Crystal record: Ba2IrCuS4O2 (C2/m)

This crystal was derived from Ba2IrCuO6 (I4/m; itself a constructed crystal) by replacing 66.7% of the O by S in an ordered pattern.

Method
Structure relaxed by PBEsol in the program VASP. Relaxed separately: the machine-learned potential MACE-MPA-0.

Computing times, on virtual CPUs of a shared Intel Xeon server
Method | k-points | One run
PBEsol (VASP) | 8×8×8 | not given
r2SCAN (GPAW) | 8×8×8 | 18 min on 8 CPUs
HSE06 (VASP) | 4×4×4 | not given
MACE-MPA-0 | n/a | under 1 s on 1 CPU
One run is the wall time to compute the 10-atom cell from scratch, at fixed geometry with those k-points, plus any analysis of its bands, orbitals and charges, which differs between methods.

The cell's proportions changed by 34% as it relaxed. A machine-learned potential finds that this structure, once disturbed, distorts and gains at least 13 meV per atom. The formation energy's elemental references include the S8 molecule. The density of states is a broadened average over interpolated bands, and can be 20% or more from the value at the Fermi level itself.

Structure
{"space_group": "C2/m (No. 12)", "abc_angstrom": [7.242, 10.851, 5.823], "angles": [90, 125.52, 90], "sites": [["S", "4g", 0, 0.2821, 0], ["S", "4i", 0.3624, 0, 0.5126], ["O", "4i", 0.8337, 0, 0.1539], ["Cu", "2a", 0, 0, 0], ["Ba", "4h", 0, 0.1881, 0.5], ["Ir", "2b", 0, 0.5, 0]]}

Properties
Method | Formation energy (eV/atom) | Volume per atom (Å³) | Density of states within 0.4 eV of E_F (states/eV per atom)
PBEsol | −1.152 | 18.62 | 0.68
MACE-MPA-0 | −1.156 | 20.50 | n/a

It has no band gap in PBEsol.

Stability
At 0 K, MACE-MPA-0 finds almost no stiffness against one strain.